Relaxed structures: Tl3AsTe3

In Tl3AsTe3, every Tl atom was replaced by Al, Ga or Au. Each began in the structure of Tl3AsTe3, and the atoms and the lattice relaxed within its symmetry.

Tl3AsTe3 (R3m), relaxed in r2SCAN (GPAW):
{"group": "R3m", "cell": {"a": 10.762, "c": 7.293}, "sites": [["As", "3a", 0, 0, 0.6308], ["Te", "9b", 0.0813, 0.5407, 0.1388], ["Tl", "9b", 0.0622, 0.5311, 0.6745]]}

Tl3AsTe3 (R3m), relaxed in LDA (SIESTA):
{"group": "R3m", "cell": {"a": 10.23, "c": 7.094}, "sites": [["As", "3a", 0, 0, 0.645], ["Te", "9b", 0.0697, 0.5348, 0.1357], ["Tl", "9b", 0.0775, 0.5387, 0.6729]]}

Ga3AsTe3 (R3m), unstable to distortion according to a learned potential, relaxed in r2SCAN (GPAW) (doubtful: it relaxed to a cell whose proportions differ from the given one's by over 8%):
{"group": "R3m", "cell": {"a": 10.331, "c": 7.163}, "sites": [["As", "3a", 0, 0, 0.6095], ["Ga", "9b", 0.0376, 0.5188, 0.7014], ["Te", "9b", 0.0672, 0.5336, 0.119]]}

Ga3AsTe3 (R3m), unstable to distortion according to a learned potential, relaxed in LDA (SIESTA):
{"group": "R3m", "cell": {"a": 10.001, "c": 6.315}, "sites": [["As", "3a", 0, 0, 0.6914], ["Ga", "9b", 0.0424, 0.5212, 0.6554], ["Te", "9b", 0.0646, 0.5323, 0.1377]]}

Au3AsTe3 (R3m), held on the lattice of Tl3AsTe3, relaxed in PBEsol (VASP):
{"group": "R3m", "cell": {"a": 10.469, "c": 7.099}, "sites": [["As", "3a", 0, 0, 0.6159], ["Au", "9b", 0.167, 0.3341, 0.0589], ["Te", "9b", 0.0728, 0.5364, 0.0927]]}

Au3AsTe3 (R3m), held on the lattice of Tl3AsTe3, relaxed in r2SCAN (GPAW):
{"group": "R3m", "cell": {"a": 10.767, "c": 7.284}, "sites": [["As", "3a", 0, 0, 0.5934], ["Au", "9b", 0.1673, 0.3346, 0.071], ["Te", "9b", 0.0807, 0.5403, 0.0881]]}

Au3AsTe3 (R3m), held on the lattice of Tl3AsTe3, relaxed in LDA (SIESTA):
{"group": "R3m", "cell": {"a": 10.212, "c": 7.104}, "sites": [["As", "3a", 0, 0, 0.6402], ["Au", "9b", 0.0093, 0.5046, 0.7107], ["Te", "9b", 0.0636, 0.5318, 0.0994]]}
